Relaxed surfaces of IrLiAl2 (Fm-3m)

Miller indices refer to the conventional cell with roughly a = 6.0 Å. A slab's termination, or an adsorbate's site, needn't be the most stable one. Unless it was free, the lattice is the bulk crystal's, which may come from another functional.

A (111) slab (6 Al, 3 Ir and 3 Li atoms), relaxed in RPBE with the first 4 atoms held:
12
Lattice="4.2988 0 0 -2.1494 3.7229 0 0 0 23.9724" pbc="T T F"
Li 2.149 1.241 10.67
Al 0 0 11.547
Ir 0 2.482 12.425
Al 2.149 1.241 13.302
Li 0 2.482 7.067
Al 2.149 1.241 8.189
Ir 0 0 8.906
Al 0 2.482 9.786
Li 0 0 14.12
Al 0 2.482 15.205
Ir 2.149 1.241 15.827
Al 0 0 16.659

A (111) slab with CO added as an adsorbate (18 Al, 1 C, 9 Ir, 9 Li and 1 O atoms), relaxed in RPBE with the first 24 atoms held:
38
Lattice="0 7.4457 0 -6.4482 3.7229 0 0 0 23.9724" pbc="T T F"
Li -4.299 2.482 5.817
Li 0 2.482 5.817
Li -2.149 6.205 5.817
Al -2.149 1.241 6.939
Al -4.299 4.964 6.939
Al 0 4.964 6.939
Ir 0 0 7.656
Ir -2.149 3.723 7.656
Ir -4.299 7.446 7.656
Al -4.299 2.482 8.536
Al 0 2.482 8.536
Al -2.149 6.205 8.536
Li -2.149 1.241 9.42
Li -4.299 4.964 9.42
Li 0 4.964 9.42
Al 0 0 10.297
Al -2.149 3.723 10.297
Al -4.299 7.446 10.297
Ir -4.299 2.482 11.175
Ir 0 2.482 11.175
Ir -2.149 6.205 11.175
Al -2.149 1.241 12.052
Al -4.299 4.964 12.052
Al 0 4.964 12.052
Li -2.131 3.712 12.86
Li -0.019 7.435 12.861
Li -4.299 7.467 12.86
Al -4.3 2.537 13.928
Al -6.401 6.177 13.928
Al -2.198 6.177 13.928
Ir -0.001 4.963 14.552
Ir -2.15 8.686 14.552
Ir -4.299 4.964 14.974
Al -2.048 3.663 15.385
Al -0.103 7.386 15.385
Al -4.3 7.564 15.385
C -4.298 4.964 16.867
O -4.297 4.965 18.039

A (111) slab with CO added as an adsorbate (18 Al, 1 C, 9 Ir, 9 Li and 1 O atoms), relaxed in RPBE with the first 24 atoms held:
38
Lattice="0 7.4457 0 -6.4482 3.7229 0 0 0 23.9724" pbc="T T F"
Al 0 0 6.063
Al -2.149 3.723 6.063
Al -4.299 7.446 6.063
Ir -2.149 1.241 6.895
Ir -4.299 4.964 6.895
Ir 0 4.964 6.895
Al -4.299 2.482 7.517
Al 0 2.482 7.517
Al -2.149 6.205 7.517
Li 0 0 8.603
Li -2.149 3.723 8.603
Li -4.299 7.446 8.603
Al -2.149 1.241 9.42
Al -4.299 4.964 9.42
Al 0 4.964 9.42
Ir -4.299 2.482 10.297
Ir 0 2.482 10.297
Ir -2.149 6.205 10.297
Al 0 0 11.175
Al -2.149 3.723 11.175
Al -4.299 7.446 11.175
Li -2.149 1.241 12.052
Li -4.299 4.964 12.052
Li 0 4.964 12.052
Al -4.318 2.493 12.943
Al 0 2.46 12.945
Al -2.13 6.216 12.943
Ir -2.15 3.723 13.826
Ir -4.298 7.446 13.826
Ir 0 7.445 14.296
Al -2.232 1.288 14.501
Al 0 4.868 14.501
Al -4.217 5.011 14.501
Li -4.262 2.46 15.689
Li 0 2.524 15.693
Li -2.186 6.183 15.689
C 0 0.005 16.156
O 0 0.006 17.355

A (111) slab (18 Al, 9 Ir and 9 Li atoms), relaxed in RPBE with the first 24 atoms held:
36
Lattice="0 7.4457 0 -6.4482 3.7229 0 0 0 23.9724" pbc="T T F"
Li -4.299 2.482 5.817
Li 0 2.482 5.817
Li -2.149 6.205 5.817
Al -2.149 1.241 6.939
Al -4.299 4.964 6.939
Al 0 4.964 6.939
Ir 0 0 7.656
Ir -2.149 3.723 7.656
Ir -4.299 7.446 7.656
Al -4.299 2.482 8.536
Al 0 2.482 8.536
Al -2.149 6.205 8.536
Li -2.149 1.241 9.42
Li -4.299 4.964 9.42
Li 0 4.964 9.42
Al 0 0 10.297
Al -2.149 3.723 10.297
Al -4.299 7.446 10.297
Ir -4.299 2.482 11.175
Ir 0 2.482 11.175
Ir -2.149 6.205 11.175
Al -2.149 1.241 12.052
Al -4.299 4.964 12.052
Al 0 4.964 12.052
Li 0 0 12.871
Li -2.15 3.722 12.87
Li -4.299 7.446 12.87
Al -4.3 2.482 13.976
Al -0.001 2.481 13.976
Al -2.15 6.204 13.976
Ir -4.299 4.964 14.569
Ir -0.001 4.963 14.57
Ir -2.15 8.686 14.57
Al -2.15 3.722 15.403
Al -4.3 7.446 15.403
Al -0.001 7.445 15.403
